Relaxed crystal structures

La2Be2TiO7 (P-421m), relaxed in r2SCAN:
{"group": "P-42_1m", "cell": {"a": 7.751, "c": 4.963}, "sites": [["La", "4e", 0.3393, 0.1607, 0.5033], ["Ti", "2a", 0, 0, 0], ["Be", "4e", 0.1319, 0.3681, 0.956], ["O", "2c", 0.5, 0, 0.1676], ["O", "4e", 0.1434, 0.3566, 0.2744], ["O", "8f", 0.0775, 0.1778, 0.7952]]}

LaTiBO5 (P31), relaxed in r2SCAN:
{"group": "P3_1", "cell": {"a": 6.951, "c": 6.899}, "sites": [["La", "3a", 0.5982, 0.0185, 0], ["Ti", "3a", 0.5235, -0.0859, 0.5101], ["B", "3a", 0.1217, 0.0351, 0.9803], ["O", "3a", 0.3458, 0.2277, 0.0213], ["O", "3a", 0.1593, 0.3135, 0.3399], ["O", "3a", 0.6095, 0.5049, 0.33], ["O", "3a", 0.3649, 0.6029, -0.0634], ["O", "3a", 0.0657, 0.0547, 0.7783]]}

La2Be2TiO7 (P21), relaxed in r2SCAN:
{"group": "P2_1", "cell": {"a": 7.699, "b": 7.652, "c": 5.116, "beta": 88.99}, "sites": [["La", "2a", 0.1085, 0.155, 0.4943], ["La", "2a", 0.4358, 0.8174, 0.5306], ["Be", "2a", 0.741, -0.0224, -0.0071], ["Ti", "2a", 0.8839, 0.3315, 0.9628], ["Be", "2a", 0.5952, 0.6308, 0.9688], ["O", "2a", 0.7239, 0.4752, 0.8288], ["O", "2a", 0.8836, 0.3459, 0.3177], ["O", "2a", 0.6139, 0.6234, 0.2863], ["O", "2a", 0.8526, 0.1246, 0.8014], ["O", "2a", 0.0849, 0.407, 0.807], ["O", "2a", 0.6777, 0.8101, 0.8225], ["O", "2a", 0.4045, 0.5874, 0.8443]]}

La2Be2TiO7 (C2/c), relaxed in r2SCAN:
{"group": "C2/c", "cell": {"a": 9.261, "b": 5.123, "c": 11.599, "beta": 99.35}, "sites": [["La", "8f", 0.1049, 0.7279, 0.1301], ["Ti", "4c", 0.25, 0.25, 0], ["Be", "8f", 0.9361, 0.2344, 0.1395], ["O", "8f", 0.0732, 0.2028, 0.0655], ["O", "8f", 0.8239, 0.4311, 0.0628], ["O", "8f", 0.8541, 0.95, 0.1541], ["O", "4e", 0, 0.4041, 0.25]]}
